Relaxed surfaces of LiO2SiTi2 (P63/mmc)

Miller indices refer to the conventional cell with roughly a = 3.0 Å, c = 17.4 Å. A slab's termination, or an adsorbate's site, needn't be the most stable one. Unless it was free, the lattice is the bulk crystal's, which may come from another functional.

A (0001) slab (4 Li, 8 O, 4 Si and 8 Ti atoms), relaxed in r2SCAN:
24
Lattice="2.8938 0 0 0 5.0122 0 0 0 32.5935" pbc="T T F"
Li 0 0.033 7.728
O 1.447 4.234 8.586
O 0 1.619 8.702
Ti 0 3.315 9.763
Ti 1.447 0.861 9.857
Si 1.447 2.54 11.819
Si 0 4.976 11.825
Ti 1.447 0.84 13.812
Ti 0 3.339 13.846
O 0 1.669 15.003
O 1.447 4.18 15.005
Li 0 0.009 16.29
Li 1.447 2.497 16.303
O 1.447 0.837 17.591
O 0 3.339 17.588
Ti 1.447 4.179 18.747
Ti 0 1.666 18.782
Si 1.447 2.542 20.769
Si 0 4.978 20.775
Ti 0 1.645 22.736
Ti 1.447 4.204 22.831
O 1.447 0.887 23.892
O 0 3.284 24.008
Li 1.447 2.473 24.866

A (0001) slab (2 Li, 4 O, 2 Si and 4 Ti atoms), relaxed in r2SCAN with the first 6 atoms held:
12
Lattice="2.8938 0 0 -1.4469 2.5061 0 0 0 31.2999" pbc="T T F"
Si 0 0 11.823
Ti 1.447 0.835 13.829
O 0 1.671 15.003
Li 0 0 16.297
O 1.447 0.835 17.59
Ti 0 1.671 18.764
Li 0 0 7.618
O 0 1.671 8.513
Ti 1.447 0.835 9.82
Si 0 0 20.77
Ti 0 1.671 22.843
O 1.447 0.835 23.776
